Relaxed surfaces of BiIn2Te3 (Immm)

Miller indices refer to the conventional cell with roughly a = 4.5 Å, b = 6.4 Å, c = 13.7 Å. A slab's termination, or an adsorbate's site, needn't be the most stable one. Unless it was free, the lattice is the bulk crystal's, which may come from another functional.

A (001) slab (2 Bi, 4 In and 6 Te atoms), relaxed in r2SCAN+rVV10:
12
Lattice="4.4237 0 0 0 6.311 0 0 0 25.7298" pbc="T T F"
Te 0 3.156 7.162
In 0 0 7.383
Bi 2.212 3.156 9.269
Te 2.212 0 9.545
Te 0 3.156 11.67
In 0 0 11.845
In 2.212 3.156 13.885
Te 2.212 0 14.06
Te 0 3.156 16.185
Bi 0 0 16.461
In 2.212 3.156 18.346
Te 2.212 0 18.568

A (010) slab (5 Bi, 10 In and 15 Te atoms), relaxed in r2SCAN+rVV10:
30
Lattice="4.4237 0 0 0 13.5148 0 0 0 27.0821" pbc="T T F"
Te 2.212 2.245 7.222
Te 2.212 6.757 7.212
Te 2.212 11.27 7.222
Bi 0 0 7.31
In 0 4.501 7.371
In 0 9.014 7.371
Bi 2.212 6.757 10.241
Te 0 0 10.335
In 2.212 2.24 10.323
In 2.212 11.275 10.323
Te 0 4.463 10.404
Te 0 9.051 10.404
Bi 0 0 13.541
Te 2.212 2.251 13.541
In 0 4.552 13.541
Te 2.212 6.757 13.541
In 0 8.963 13.541
Te 2.212 11.263 13.541
Te 0 0 16.747
Te 0 4.463 16.678
Te 0 9.051 16.678
In 2.212 2.24 16.759
Bi 2.212 6.757 16.841
In 2.212 11.275 16.759
In 0 4.501 19.711
In 0 9.014 19.711
Bi 0 0 19.772
Te 2.212 2.245 19.86
Te 2.212 6.757 19.87
Te 2.212 11.27 19.86

A (105) slab (5 Bi, 10 In and 15 Te atoms), relaxed in r2SCAN+rVV10:
30
Lattice="6.311 0 0 -3.1555 12.9603 0 0 0 25.2299" pbc="T T F"
Te 3.156 2.356 7.251
In 0 2.375 7.388
Te 0 5.409 7.985
Bi 3.156 5.352 8.205
Te 3.156 8.463 8.669
In 0 8.404 8.915
Te 0 11.529 9.517
In 3.156 11.491 9.593
Bi 3.156 1.556 10.117
Te 0 1.631 10.39
In 0 4.674 10.934
Te 3.156 4.701 11.096
In 3.156 7.795 11.688
Te 0 7.724 11.879
Bi 0 10.821 12.615
Te 3.156 10.821 12.615
Te 3.156 0.958 13.351
In 0 0.888 13.542
Te 0 3.981 14.133
In 3.156 4.009 14.296
Te 3.156 7.051 14.84
Bi 0 7.127 15.113
In 3.156 10.151 15.636
Te 0 10.114 15.713
In 3.156 0.278 16.315
Te 0 0.219 16.56
Bi 0 3.33 17.025
Te 3.156 3.273 17.245
In 3.156 6.307 17.842
Te 0 6.326 17.979

A (103) slab (5 Bi, 10 In and 15 Te atoms), relaxed in r2SCAN+rVV10:
30
Lattice="6.311 0 0 -3.1555 9.4706 0 0 0 27.1129" pbc="T T F"
Te 3.156 0.048 7.142
Te 0 3.207 7.151
Te 3.156 6.335 7.202
Bi 0 0.169 7.406
In 3.156 3.217 7.365
In 0 6.404 7.35
In 3.156 0.049 10.26
In 0 3.256 10.308
Bi 3.156 6.35 10.306
Te 0 0.084 10.386
Te 3.156 3.202 10.41
Te 0 6.372 10.412
In 0 6.406 13.529
Te 3.156 6.436 13.497
In 0 0.137 13.584
Te 3.156 0.108 13.616
Te 0 3.272 13.556
Bi 3.156 3.272 13.556
Te 0 0.172 16.701
Te 3.156 3.342 16.702
Te 0 6.459 16.727
Bi 3.156 0.194 16.807
In 0 3.287 16.805
In 3.156 6.494 16.853
In 3.156 3.327 19.748
Bi 0 6.375 19.707
In 0 0.139 19.762
Te 3.156 0.209 19.911
Te 0 3.336 19.962
Te 3.156 6.495 19.97
